Relaxed point defects in SrGaSbO (R3m)

Each is one defect in a periodic cell, named by the atoms that it adds and removes. Nearby atoms may have rearranged, and its site needn't be the most stable one. Unless it was free, the lattice is the bulk crystal's, which may come from another functional.

One Sb vacancy (Ga12O12Sb11Sr12, charge -3), relaxed in r2SCAN+rVV10:
47
Lattice="-8.4004 2.425 -6.119 -2.1001 -8.4874 -6.119 -10.5005 1.2125 6.119" pbc="T T T"
Sb -12.494 -4.855 -9.603
Ga -8.275 -3.673 -8.904
Ga -10.043 -5.798 -8.452
Ga -6.634 -5.611 -8.349
O -8.436 -2.809 -7.058
O -12.562 -2.392 -6.779
O -10.524 -6.09 -6.578
O -6.218 -6.068 -6.52
Sr -6.456 -1.376 -6.325
Sr -10.373 -1.32 -6.34
Sr -16.813 -4.853 -6.128
Sr -12.577 -4.844 -6.133
Sr -14.671 -1.171 -6.095
Sr -8.443 2.415 -6.103
Sr -8.408 -4.937 -5.894
Sb -2.075 -3.551 -3.555
Sb -14.747 -3.675 -3.513
Sb -10.516 -3.587 -3.476
Sb -6.298 -3.583 -3.502
Sb -16.907 -0.076 -3.543
Sb -12.587 0.044 -3.541
Sb -8.378 0.084 -3.548
Sb -4.333 0.312 -3.514
Sb -8.437 -7.255 -3.437
Ga -14.721 -1.188 -2.568
Ga -12.603 -4.838 -2.473
Ga -4.146 -4.806 -2.549
Ga -10.469 -1.126 -2.483
Ga -6.284 -1.128 -2.516
Ga -12.544 2.496 -2.498
Ga -8.403 -4.787 -2.427
O -14.735 -1.183 -0.681
O -2.11 -1.193 -0.654
O -12.576 -4.866 -0.594
O -8.404 -4.824 -0.557
O -10.529 -1.162 -0.609
O -6.277 -1.171 -0.635
O -16.852 2.397 -0.61
O -12.607 2.457 -0.619
Sr -14.674 -3.611 0.029
Sr -12.67 0.024 0.003
Sr -8.408 0.002 0.012
Sr -4.176 0.041 0.019
Sr -10.526 -3.601 0.137
Sb -10.521 1.221 2.588
Ga -8.433 -0.077 3.628
Ga -12.722 0.098 3.584

One Sb vacancy (Ga12O12Sb11Sr12, charge +1), relaxed in r2SCAN+rVV10:
47
Lattice="-8.4004 2.425 -6.119 -2.1001 -8.4874 -6.119 -10.5005 1.2125 6.119" pbc="T T T"
Sb -12.486 -4.83 -9.672
Ga -6.529 -5.957 -8.6
Ga -10.245 -5.905 -8.622
Ga -8.424 -2.684 -8.603
O -10.404 -6.004 -6.767
O -8.42 -2.526 -6.751
O -6.396 -6.03 -6.749
O -12.608 -2.419 -6.725
Sr -16.752 -4.907 -6.137
Sr -4.251 -4.855 -6.137
Sr -12.553 -4.845 -6.145
Sr -6.328 -1.258 -6.136
Sr -10.501 -1.218 -6.149
Sr -8.413 -4.858 -5.958
Sb -12.594 0.003 -3.567
Sb -8.373 -7.34 -3.511
Sb -6.365 -3.665 -3.499
Sb -2.095 -3.691 -3.535
Sb -14.797 -3.648 -3.516
Sb -10.546 -3.58 -3.508
Sb -16.863 -0.081 -3.519
Sb -4.237 0.026 -3.53
Sb -8.331 0.099 -3.542
Ga -4.229 -4.843 -2.47
Ga -14.701 -1.211 -2.476
Ga -6.311 -1.229 -2.47
Ga -10.475 -1.128 -2.49
Ga -12.514 2.412 -2.483
Ga -8.478 -4.897 -2.435
Ga -12.649 -4.832 -2.449
O -8.486 -4.898 -0.568
O -12.605 -4.845 -0.587
O -14.69 -1.21 -0.611
O -10.472 -1.156 -0.626
O -6.297 -1.22 -0.606
O -2.074 -1.201 -0.644
O -16.798 2.42 -0.586
O -12.539 2.425 -0.62
Sr -6.335 -3.657 -0.003
Sr -10.531 -3.565 -0.02
Sr -12.596 0.007 -0.014
Sr -8.373 0.042 -0.027
Sr -4.202 0.002 -0.031
Sb -10.45 1.238 2.576
Ga -12.55 0.02 3.619
Ga -8.412 -0.057 3.67
Sr -10.512 1.209 6.105

One Sb vacancy (Ga12O12Sb11Sr12, charge -1), relaxed in r2SCAN+rVV10:
47
Lattice="-8.4004 2.425 -6.119 -2.1001 -8.4874 -6.119 -10.5005 1.2125 6.119" pbc="T T T"
Sb -12.586 -4.878 -9.667
Ga -10.063 -5.833 -8.786
Ga -6.669 -5.419 -8.48
Ga -8.016 -3.019 -8.461
O -10.357 -5.985 -6.877
O -6.384 -5.943 -6.689
O -8.332 -2.526 -6.668
O -12.579 -2.45 -6.742
Sr -12.523 -4.888 -6.241
Sr -10.448 -1.26 -6.174
Sr -16.771 -4.908 -6.138
Sr -4.234 -4.849 -6.091
Sr -6.303 -1.229 -6.082
Sr -8.467 2.384 -6.053
Sr -8.437 -4.861 -5.865
Sb -12.594 0 -3.58
Sb -8.42 0.014 -3.551
Sb -8.474 -7.322 -3.494
Sb -1.968 -3.83 -3.469
Sb -14.798 -3.66 -3.535
Sb -10.596 -3.674 -3.489
Sb -6.312 -3.651 -3.467
Sb -16.855 -0.052 -3.535
Sb -4.281 0.205 -3.478
Ga -12.687 -4.902 -2.451
Ga -4.173 -4.88 -2.5
Ga -14.679 -1.201 -2.514
Ga -10.495 -1.192 -2.516
Ga -6.305 -1.176 -2.502
Ga -12.578 2.425 -2.513
Ga -8.444 -4.87 -2.428
O -2.123 -1.229 -0.667
O -12.626 -4.892 -0.585
O -8.458 -4.882 -0.559
O -14.692 -1.211 -0.633
O -10.511 -1.192 -0.638
O -6.304 -1.187 -0.624
O -16.84 2.437 -0.584
O -12.586 2.404 -0.635
Sr -8.39 0.079 -0.124
Sr -4.216 0.076 -0.064
Sr -10.543 -3.584 -0.022
Sr -6.288 -3.633 -0.004
Sr -12.62 -0.012 -0.002
Sb -10.541 1.191 2.557
Ga -12.648 -0.034 3.585
Ga -8.477 -0.033 3.668

One Sb vacancy (Ga12O12Sb11Sr12, charge -2, atomic moments summing to 0.5 μB), loosely relaxed in r2SCAN+rVV10:
47
Lattice="-8.4004 2.425 -6.119 -2.1001 -8.4874 -6.119 -10.5005 1.2125 6.119" pbc="T T T"
Sb -12.581 -4.883 -9.672
Ga -6.926 -5.338 -8.7
Ga -10.051 -5.812 -8.638
Ga -8.092 -2.943 -8.388
O -6.521 -5.91 -6.89
O -10.44 -6.021 -6.738
O -12.573 -2.444 -6.742
O -8.354 -2.414 -6.57
Sr -12.566 -4.879 -6.184
Sr -4.325 -4.88 -6.2
Sr -16.767 -4.903 -6.052
Sr -14.674 -1.203 -6.115
Sr -10.46 -1.239 -6.133
Sr -6.277 -1.21 -6.085
Sr -8.464 2.383 -6.061
Sr -8.463 -4.825 -5.885
Sb -12.572 -0.002 -3.564
Sb -8.427 -7.312 -3.492
Sb -1.916 -3.898 -3.489
Sb -14.792 -3.665 -3.535
Sb -10.557 -3.677 -3.456
Sb -6.281 -3.655 -3.479
Sb -16.856 -0.008 -3.52
Sb -8.39 0.045 -3.509
Sb -4.178 0.03 -3.528
Ga -12.691 -4.88 -2.465
Ga -4.153 -4.886 -2.501
Ga -14.684 -1.213 -2.539
Ga -10.462 -1.198 -2.515
Ga -6.274 -1.184 -2.524
Ga -12.565 2.416 -2.508
Ga -8.396 -4.875 -2.428
O -14.688 -1.238 -0.656
O -2.102 -1.242 -0.665
O -12.636 -4.896 -0.591
O -8.425 -4.876 -0.557
O -10.497 -1.211 -0.637
O -6.28 -1.188 -0.641
O -12.586 2.385 -0.631
O -16.824 2.463 -0.576
Sr -4.22 0.119 -0.154
Sr -8.386 0.051 -0.071
Sr -10.527 -3.604 -0.024
Sr -12.622 -0.043 -0.002
Sb -10.529 1.177 2.576
Ga -12.612 -0.118 3.579
Ga -8.431 -0.003 3.668

One Sr vacancy (Ga12O12Sb12Sr11, charge -2), relaxed in r2SCAN+rVV10:
47
Lattice="-8.4004 2.425 -6.119 -2.1001 -8.4874 -6.119 -10.5005 1.2125 6.119" pbc="T T T"
Sb -12.601 -4.861 -9.677
Sb -8.416 -4.861 -9.71
Ga -10.496 -6.061 -8.659
O -10.496 -6.064 -6.77
O -6.31 -6.035 -6.754
O -8.381 -2.447 -6.753
O -12.599 -2.465 -6.715
Sr -8.404 -4.851 -6.157
Sr -12.59 -4.878 -6.107
Sr -4.206 -4.852 -6.103
Sr -16.779 -4.841 -6.109
Sr -10.497 -1.24 -6.109
Sr -6.301 -1.222 -6.103
Sb -8.393 -7.265 -3.56
Sb -14.697 -3.64 -3.569
Sb -10.49 -3.63 -3.564
Sb -16.802 0.002 -3.57
Sb -8.407 0.005 -3.558
Sb -6.272 -3.623 -3.512
Sb -2.102 -3.633 -3.522
Sb -12.615 -0.007 -3.494
Sb -4.204 0.002 -3.523
Ga -4.18 -4.883 -2.466
Ga -16.813 -4.822 -2.502
Ga -8.382 -4.836 -2.501
Ga -18.887 -1.232 -2.502
Ga -14.712 -1.219 -2.478
Ga -10.474 -1.198 -2.473
Ga -6.319 -1.179 -2.466
Ga -12.581 2.447 -2.473
Ga -12.588 -4.818 -2.436
Ga -2.127 -1.221 -2.378
O -12.59 -4.399 -0.669
O -16.401 2.203 -0.667
O -8.361 -4.829 -0.64
O -2.47 -1.424 -0.604
O -14.716 -1.226 -0.612
O -10.497 -1.182 -0.603
O -6.331 -1.196 -0.595
O -12.571 2.414 -0.603
Sr -10.481 -3.624 0.008
Sr -6.279 -3.628 -0.01
Sr -12.627 -0.015 0.015
Sr -8.417 0.018 0.013
Sr -4.224 0.018 0.012
Sb -10.514 1.201 2.757
Ga -8.368 -0.008 3.685

One Ga vacancy (Ga11O12Sb12Sr12, charge -3), loosely relaxed in r2SCAN+rVV10:
47
Lattice="-8.4004 2.425 -6.119 -2.1001 -8.4874 -6.119 -10.5005 1.2125 6.119" pbc="T T T"
Sb -12.538 -4.874 -9.644
Sb -8.546 -4.93 -9.631
O -6.301 -6.066 -6.792
O -12.564 -2.396 -6.76
O -8.405 -2.423 -6.796
O -10.511 -6.068 -6.207
Sr -12.5 -4.904 -6.187
Sr -8.514 -4.914 -6.187
Sr -4.242 -4.887 -6.113
Sr -16.804 -4.835 -6.099
Sr -10.466 -1.233 -6.111
Sr -6.351 -1.237 -6.114
Sr -8.421 2.409 -6.028
Sb -2.1 -3.632 -3.562
Sb -16.788 0.014 -3.552
Sb -4.199 0.004 -3.562
Sb -8.41 -7.281 -3.506
Sb -14.682 -3.638 -3.547
Sb -10.51 -3.635 -3.504
Sb -6.284 -3.626 -3.544
Sb -12.585 0.011 -3.535
Sb -8.39 0.068 -3.527
Ga -16.872 -4.785 -2.55
Ga -18.884 -1.3 -2.555
Ga -12.589 -4.858 -2.467
Ga -4.194 -4.906 -2.52
Ga -8.378 -4.834 -2.5
Ga -14.687 -1.206 -2.491
Ga -10.42 -1.189 -2.495
Ga -6.347 -1.175 -2.516
Ga -2.121 -1.218 -2.461
Ga -12.547 2.492 -2.494
O -12.602 -4.85 -0.596
O -8.361 -4.828 -0.624
O -14.711 -1.222 -0.619
O -10.511 -1.208 -0.617
O -6.256 -1.197 -0.638
O -2.128 -1.229 -0.591
O -16.799 2.414 -0.597
O -12.604 2.413 -0.616
Sr -8.395 0.115 -0.066
Sr -10.487 -3.646 0.02
Sr -6.256 -3.612 -0.036
Sr -12.603 -0.001 -0.032
Sr -4.202 0.041 0.008
Sb -10.535 1.192 2.624
Ga -8.404 0.009 3.651

One Ga vacancy (Ga11O12Sb12Sr12, charge -2, atomic moments summing to 0.5 μB), loosely relaxed in r2SCAN+rVV10:
47
Lattice="-8.4004 2.425 -6.119 -2.1001 -8.4874 -6.119 -10.5005 1.2125 6.119" pbc="T T T"
Sr -10.498 -6.067 -12.201
Sb -12.563 -4.893 -9.642
Sb -8.576 -4.934 -9.625
O -6.296 -6.068 -6.785
O -8.399 -2.415 -6.793
O -12.562 -2.395 -6.742
O -10.528 -6.078 -6.227
Sr -8.529 -4.919 -6.199
Sr -12.512 -4.907 -6.144
Sr -4.232 -4.87 -6.145
Sr -16.806 -4.831 -6.094
Sr -10.463 -1.224 -6.119
Sr -6.334 -1.23 -6.144
Sb -2.099 -3.624 -3.564
Sb -16.795 0.013 -3.557
Sb -4.198 0.009 -3.568
Sb -8.387 -7.27 -3.523
Sb -14.7 -3.637 -3.549
Sb -10.502 -3.64 -3.517
Sb -6.294 -3.634 -3.549
Sb -12.587 0.006 -3.537
Sb -8.428 0.064 -3.526
Ga -4.142 -4.894 -2.487
Ga -16.881 -4.783 -2.539
Ga -12.591 -4.85 -2.48
Ga -8.376 -4.836 -2.49
Ga -18.877 -1.298 -2.547
Ga -14.69 -1.206 -2.501
Ga -10.446 -1.207 -2.473
Ga -6.315 -1.144 -2.497
Ga -12.563 2.459 -2.464
O -12.605 -4.845 -0.613
O -8.362 -4.829 -0.621
O -14.711 -1.221 -0.632
O -10.516 -1.22 -0.602
O -6.255 -1.199 -0.632
O -2.115 -1.218 -0.591
O -16.789 2.418 -0.616
O -12.61 2.408 -0.595
Sr -10.489 -3.655 0.025
Sr -6.263 -3.616 -0.02
Sr -12.606 -0.009 -0.024
Sr -4.198 0.035 -0.004
Sr -8.405 0.106 -0.04
Sb -10.523 1.195 2.61
Ga -8.381 0.011 3.635
Ga -12.604 0.008 3.661

One interstitial O atom (Ga12O13Sb12Sr12, charge -2), loosely relaxed in r2SCAN+rVV10:
49
Lattice="-8.4004 2.425 -6.119 -2.1001 -8.4874 -6.119 -10.5005 1.2125 6.119" pbc="T T T"
Sr -10.488 -6.056 -12.198
Sb -8.425 -4.86 -9.659
Sb -12.617 -4.745 -9.651
Ga -10.583 -6.108 -8.685
Ga -6.335 -6.096 -8.602
Ga -8.449 -2.431 -8.599
O -10.515 -6.071 -6.804
O -6.343 -6.137 -6.745
O -12.627 -2.629 -6.665
O -8.487 -2.421 -6.742
Sr -16.796 -4.85 -6.15
Sr -12.611 -4.923 -6.172
Sr -8.462 -4.881 -6.183
Sr -10.664 -1.098 -6.166
Sr -4.251 -4.919 -6.096
Sr -14.638 -1.179 -6.064
Sr -6.385 -1.222 -6.091
Sb -6.422 -3.709 -3.659
Sb -2.097 -3.651 -3.602
Sb -10.527 -3.634 -3.553
Sb -4.213 0.012 -3.603
Sb -8.414 -7.294 -3.55
Sb -14.735 -3.662 -3.516
Sb -8.326 -0.061 -3.54
Sb -16.843 -0.014 -3.518
Sb -12.653 -0.025 -3.478
Ga -8.441 -4.868 -2.482
Ga -12.604 -4.845 -2.485
Ga -14.748 -1.233 -2.451
Ga -10.465 -1.18 -2.527
Ga -12.558 2.447 -2.522
Ga -4.269 -4.353 -2.279
Ga -5.881 -1.533 -2.275
O -4.41 -2.554 -1.35
O -1.959 -1.124 -0.685
O -12.597 -4.842 -0.617
O -8.396 -4.844 -0.619
O -14.764 -1.249 -0.586
O -10.544 -1.22 -0.648
O -6.484 -1.135 -0.551
O -16.791 2.421 -0.617
O -12.631 2.395 -0.644
Sr -8.467 0.024 -0.059
Sr -10.501 -3.627 -0.032
Sr -4.189 -0.187 -0.044
Sr -12.645 -0.023 -0.03
Sb -10.48 1.225 2.554
Ga -12.593 0.01 3.582
Ga -8.4 -0.002 3.634

One interstitial O atom (Ga12O13Sb12Sr12, charge -1, atomic moments summing to 0.5 μB), loosely relaxed in r2SCAN+rVV10:
49
Lattice="-8.4004 2.425 -6.119 -2.1001 -8.4874 -6.119 -10.5005 1.2125 6.119" pbc="T T T"
Sb -8.414 -4.853 -9.66
Sb -12.625 -4.839 -9.692
Ga -10.519 -6.068 -8.64
Ga -6.327 -6.094 -8.598
Ga -8.442 -2.422 -8.597
O -10.506 -6.064 -6.777
O -6.339 -6.133 -6.744
O -12.625 -2.644 -6.693
O -8.483 -2.414 -6.743
Sr -12.618 -4.927 -6.157
Sr -8.447 -4.871 -6.175
Sr -10.648 -1.102 -6.165
Sr -16.8 -4.854 -6.145
Sr -4.243 -4.909 -6.117
Sr -6.374 -1.217 -6.115
Sr -14.659 -1.193 -6.049
Sb -6.448 -3.718 -3.654
Sb -8.416 -7.302 -3.557
Sb -2.101 -3.661 -3.607
Sb -10.532 -3.635 -3.559
Sb -8.421 -0.013 -3.581
Sb -4.227 0.012 -3.607
Sb -14.737 -3.665 -3.525
Sb -16.843 -0.013 -3.526
Sb -12.651 -0.028 -3.487
Ga -8.458 -4.881 -2.465
Ga -12.606 -4.841 -2.489
Ga -14.748 -1.235 -2.456
Ga -10.485 -1.202 -2.501
Ga -12.58 2.432 -2.501
Ga -4.254 -4.292 -2.258
Ga -5.812 -1.556 -2.25
O -4.402 -2.555 -1.317
O -1.957 -1.122 -0.692
O -8.403 -4.851 -0.609
O -12.601 -4.835 -0.624
O -14.765 -1.249 -0.593
O -10.546 -1.223 -0.633
O -6.497 -1.129 -0.581
O -16.789 2.418 -0.624
O -12.634 2.391 -0.633
Sr -12.571 -7.255 -0.013
Sr -10.505 -3.632 -0.025
Sr -4.182 -0.17 -0.039
Sr -12.649 -0.026 -0.024
Sr -8.471 0.023 -0.042
Sb -10.481 1.228 2.542
Ga -12.583 0.016 3.579
Ga -8.398 -0.005 3.63

One interstitial Sb atom (Ga12O12Sb13Sr12, charge +1), relaxed in r2SCAN+rVV10:
49
Lattice="-8.4004 2.425 -6.119 -2.1001 -8.4874 -6.119 -10.5005 1.2125 6.119" pbc="T T T"
Sb -12.664 -4.928 -9.665
Sb -8.289 -4.946 -9.641
Ga -10.491 -6.068 -8.594
O -10.516 -6.055 -6.736
O -12.712 -2.443 -6.669
O -6.271 -6.003 -6.632
O -8.287 -2.403 -6.624
Sr -10.523 -1.177 -6.341
Sr -12.629 -4.873 -6.106
Sr -8.427 -4.86 -6.09
Sr -16.801 -4.798 -6.137
Sb -8.437 -7.248 -3.552
Sb -2 -5.124 -3.581
Sb -14.736 -3.607 -3.576
Sb -10.523 -3.579 -3.644
Sb -3.362 -2.731 -3.582
Sb -12.601 0.037 -3.64
Sb -8.425 0.028 -3.582
Sb -16.864 0.066 -3.578
Sb -6.44 -3.598 -3.546
Sb -4.26 0.212 -3.529
Ga -12.601 -4.807 -2.584
Ga -14.71 -1.155 -2.586
Ga -8.505 -4.83 -2.485
Ga -10.52 -1.174 -2.549
Ga -6.332 -1.142 -2.479
Ga -12.681 2.417 -2.478
Ga -4.526 -4.988 -2.371
Ga -16.746 -4.773 -2.363
Ga -18.626 -1.352 -2.326
O -12.589 -4.814 -0.741
O -10.54 -1.189 -0.683
O -14.704 -1.143 -0.742
O -8.453 -4.81 -0.631
O -6.334 -1.167 -0.62
O -12.634 2.441 -0.626
O -16.792 2.477 -0.613
O -2.059 -1.058 -0.507
Sr -14.677 -3.573 -0.084
Sr -10.519 -3.599 -0.113
Sr -12.614 0.044 -0.117
Sr -8.448 0.014 -0.052
Sr -12.542 -7.178 0.046
Sr -6.379 -3.584 0.011
Sr -4.257 0.05 0.025
Sr -16.728 0.069 0.048
Sb -10.507 1.208 2.541
Ga -8.407 0.043 3.654
Ga -12.611 0.377 3.789

One interstitial Sb atom (Ga12O12Sb13Sr12, charge +3), loosely relaxed in r2SCAN+rVV10:
49
Lattice="-8.4004 2.425 -6.119 -2.1001 -8.4874 -6.119 -10.5005 1.2125 6.119" pbc="T T T"
Sb -12.584 -4.89 -9.682
Sb -8.433 -4.873 -9.621
Ga -10.525 -6.078 -8.543
Ga -6.339 -5.839 -8.487
O -14.662 -5.984 -6.758
O -12.618 -2.403 -6.754
O -10.536 -6.088 -6.695
O -6.324 -6.096 -6.667
O -8.439 -2.436 -6.672
Sr -4.149 -5.124 -6.201
Sr -6.508 -1.035 -6.203
Sr -8.47 -4.893 -6.065
Sr -20.992 -4.849 -6.121
Sr -16.777 -4.841 -6.125
Sr -12.592 -4.822 -6.112
Sr -14.725 -1.23 -6.115
Sr -10.544 -1.212 -6.111
Sb -4.197 -2.425 -4.448
Sb -8.394 -7.316 -3.573
Sb -10.531 -3.614 -3.568
Sb -8.42 0.034 -3.566
Sb -1.939 -3.768 -3.523
Sb -6.464 -3.733 -3.497
Sb -14.692 -3.63 -3.48
Sb -16.784 -0.001 -3.479
Sb -12.598 -0.003 -3.512
Sb -4.222 0.2 -3.523
Ga -12.563 -4.859 -2.49
Ga -4.197 -4.944 -2.474
Ga -10.465 -1.216 -2.497
Ga -6.373 -1.156 -2.471
Ga -12.59 2.454 -2.496
Ga -8.634 -4.985 -2.431
Ga -18.722 -1.365 -2.371
Ga -14.672 -1.198 -2.43
O -12.522 -4.905 -0.634
O -8.427 -4.866 -0.612
O -10.413 -1.221 -0.64
O -6.284 -1.245 -0.633
O -2.108 -1.225 -0.648
O -16.803 2.518 -0.632
O -14.677 -1.19 -0.495
Sr -12.359 0.141 -0.145
Sr -10.482 -3.623 -0.006
Sr -8.369 -0.013 0.005
Sr -4.216 -0.044 0.007
Sb -10.47 1.227 2.529
Ga -8.386 0.036 3.631
Ga -12.509 0.057 3.636

One interstitial Sb atom (Ga12O12Sb13Sr12, charge -1), loosely relaxed in r2SCAN+rVV10:
49
Lattice="-8.4004 2.425 -6.119 -2.1001 -8.4874 -6.119 -10.5005 1.2125 6.119" pbc="T T T"
Sb -12.597 -4.875 -9.756
Sb -8.398 -4.917 -9.665
Ga -10.579 -6.081 -8.657
Ga -8.434 -2.517 -8.539
O -10.74 -6.083 -6.813
O -6.08 -5.869 -6.669
O -12.599 -2.712 -6.715
O -8.474 -2.556 -6.69
Sr -16.886 -5.086 -6.242
Sr -8.468 -5.146 -6.219
Sr -10.641 -1.246 -6.186
Sr -8.38 2.329 -6.139
Sr -12.656 -5.017 -6.022
Sr -6.361 -1.388 -6.039
Sr -14.779 -1.991 -5.787
Sb -8.574 0.037 -3.716
Sb -12.58 -0.09 -3.553
Sb -8.44 -7.432 -3.536
Sb -6.293 -3.798 -3.468
Sb -10.437 -3.727 -3.529
Sb -2.117 -3.692 -3.481
Sb -16.795 -0.199 -3.516
Sb -14.558 -3.775 -3.304
Ga -6.265 0.022 -2.568
Ga -12.55 2.36 -2.561
Ga -8.391 -5.019 -2.481
Ga -4.216 -4.988 -2.454
Ga -10.476 -1.299 -2.456
Ga -2.153 -1.249 -2.471
Ga -12.43 -4.988 -2.391
Ga -16.763 -4.778 -2.397
Ga -14.63 -1.275 -2.41
Sb -5.983 -2.104 -1.324
O -6.235 1.025 -1.001
O -12.59 2.36 -0.7
O -8.468 -5.136 -0.615
O -10.462 -1.26 -0.601
O -2.085 -1.187 -0.63
O -16.854 2.206 -0.639
O -12.436 -4.945 -0.534
O -14.656 -1.21 -0.545
Sr -8.347 0.041 -0.067
Sr -10.383 -3.691 0.015
Sr -12.547 -0.04 -0.026
Sr -4.109 0.207 -0.007
Sr -14.516 -3.631 0.067
Sb -14.464 1.395 2.374
Sb -10.473 1.088 2.598
Ga -8.42 -0.207 3.615

One interstitial Sb atom (Ga12O12Sb13Sr12, charge -3), loosely relaxed in r2SCAN+rVV10:
49
Lattice="-8.4004 2.425 -6.119 -2.1001 -8.4874 -6.119 -10.5005 1.2125 6.119" pbc="T T T"
Sb -12.481 -4.868 -9.66
Sb -8.351 -4.833 -9.675
Ga -10.387 -5.951 -8.538
O -8.244 -2.403 -6.86
O -6.166 -6.119 -6.78
O -12.426 -2.443 -6.824
O -10.37 -5.984 -6.659
Sr -16.744 -4.925 -6.08
Sr -12.521 -4.831 -6.053
Sr -8.21 -4.84 -6.135
Sr -10.371 -1.293 -6.054
Sr -8.257 2.268 -6.061
Sb -14.804 -3.666 -3.682
Sb -5.967 -3.71 -3.726
Sb -16.645 -0.009 -3.681
Sb -8.279 -7.281 -3.566
Sb -12.535 0.206 -3.63
Sb -8.172 0.146 -3.499
Sb -8.899 -3.11 -3.436
Sb -11.918 -3.057 -3.275
Ga -14.558 -1.243 -2.662
Ga -3.97 -4.879 -2.573
Ga -6.127 -1.323 -2.592
Ga -18.717 -1.18 -2.602
Ga -16.764 -4.853 -2.53
Ga -10.362 -0.975 -2.465
Ga -12.519 2.534 -2.477
Ga -9.183 -5.293 -2.159
Ga -11.626 -5.319 -2.087
O -14.561 -1.211 -0.788
O -6.129 -1.281 -0.723
O -16.667 2.271 -0.686
O -1.969 -1.301 -0.643
O -10.347 -0.979 -0.585
O -12.501 2.445 -0.611
O -8.336 -4.978 -0.481
O -12.484 -5.071 -0.403
Sr -6.267 -3.753 -0.207
Sr -14.471 -3.694 -0.237
Sr -16.641 -0.103 -0.053
Sr -12.525 0.019 -0.096
Sr -4.067 -0.047 -0.088
Sr -10.374 -3.485 -0.02
Sr -8.195 0.027 -0.04
Sb -12.43 -2.402 2.507
Sb -14.545 1.19 2.541
Sb -10.341 1.17 2.563
Ga -8.261 -0.097 3.558
Ga -12.439 -0.009 3.61

One interstitial Sb atom (Ga12O12Sb13Sr12, charge +2, atomic moments summing to 0.6 μB), loosely relaxed in r2SCAN+rVV10:
49
Lattice="-8.4004 2.425 -6.119 -2.1001 -8.4874 -6.119 -10.5005 1.2125 6.119" pbc="T T T"
Sb -12.59 -4.873 -9.681
Sb -8.463 -4.889 -9.576
Ga -10.57 -6.108 -8.521
Ga -6.338 -5.82 -8.457
Ga -8.204 -2.587 -8.453
O -14.682 -5.916 -6.817
O -10.567 -6.108 -6.671
O -12.632 -2.426 -6.71
O -6.32 -6.076 -6.631
O -8.418 -2.445 -6.628
Sr -4.182 -5.045 -6.152
Sr -6.455 -1.102 -6.15
Sr -16.815 -4.841 -6.133
Sr -12.61 -4.809 -6.097
Sr -14.734 -1.237 -6.109
Sr -10.547 -1.238 -6.095
Sr -8.426 2.405 -6.112
Sr -8.475 -4.898 -6.028
Sb -8.455 -7.283 -3.558
Sb -10.529 -3.677 -3.554
Sb -12.574 0.019 -3.57
Sb -8.411 0.015 -3.565
Sb -1.972 -3.903 -3.458
Sb -6.377 -3.682 -3.498
Sb -14.713 -3.631 -3.491
Sb -16.803 -0.017 -3.496
Sb -4.354 0.228 -3.468
Ga -10.446 -1.268 -2.559
Ga -12.626 2.511 -2.559
Ga -12.599 -4.87 -2.473
Ga -14.642 -1.174 -2.515
Ga -8.467 -4.889 -2.428
Ga -4.251 -4.924 -2.443
Ga -6.382 -1.219 -2.443
O -10.372 -1.269 -0.698
O -12.575 -4.914 -0.615
O -8.441 -4.875 -0.573
O -14.66 -1.174 -0.617
O -6.31 -1.248 -0.59
O -2.141 -1.244 -0.632
O -16.839 2.474 -0.617
Sr -12.213 0.23 -0.331
Sr -10.499 -3.656 -0.015
Sr -8.368 -0.039 0.018
Sr -4.239 -0.035 0.02
Sb -14.321 -0.998 1.517
Sb -10.522 1.197 2.539
Ga -12.553 0.026 3.649
Ga -8.418 0.007 3.645

One interstitial Sb atom (Ga12O12Sb13Sr12, charge -2, atomic moments summing to 0.5 μB), loosely relaxed in r2SCAN+rVV10:
49
Lattice="-8.4004 2.425 -6.119 -2.1001 -8.4874 -6.119 -10.5005 1.2125 6.119" pbc="T T T"
Sb -12.477 -4.855 -9.662
Sb -8.28 -4.861 -9.683
Ga -10.365 -5.952 -8.56
O -8.25 -2.404 -6.88
O -6.092 -6.113 -6.767
O -12.48 -2.431 -6.804
O -10.352 -5.984 -6.685
Sr -8.177 -4.869 -6.215
Sr -16.717 -4.928 -6.116
Sr -12.502 -4.84 -6.067
Sr -10.385 -1.31 -6.085
Sr -8.266 2.237 -6.041
Sb -6.034 -3.591 -3.718
Sb -14.802 -3.542 -3.731
Sb -16.67 0.029 -3.678
Sb -8.248 -7.279 -3.568
Sb -8.974 -3.222 -3.58
Sb -12.486 0.173 -3.615
Sb -8.218 0.125 -3.486
Sb -12.006 -3.135 -3.214
Ga -18.743 -1.189 -2.614
Ga -6.113 -1.205 -2.568
Ga -14.579 -1.147 -2.643
Ga -16.67 -4.863 -2.509
Ga -4.064 -4.876 -2.542
Ga -12.497 2.508 -2.474
Ga -10.353 -1.062 -2.446
Ga -9.184 -5.309 -2.158
Ga -11.628 -5.373 -2.049
O -14.561 -1.189 -0.776
O -6.133 -1.227 -0.703
O -16.659 2.298 -0.69
O -1.968 -1.324 -0.646
O -10.328 -1.055 -0.577
O -12.475 2.428 -0.608
O -8.33 -4.95 -0.502
O -12.481 -5.105 -0.37
Sr -14.438 -3.676 -0.225
Sr -6.277 -3.694 -0.198
Sr -16.654 -0.075 -0.084
Sr -12.5 0.001 -0.089
Sr -4.038 -0.043 -0.061
Sr -10.389 -3.536 0.026
Sr -8.206 0.047 -0.019
Sb -12.497 -2.436 2.505
Sb -14.512 1.215 2.545
Sb -10.363 1.165 2.563
Ga -8.258 -0.058 3.557
Ga -12.445 -0.044 3.611
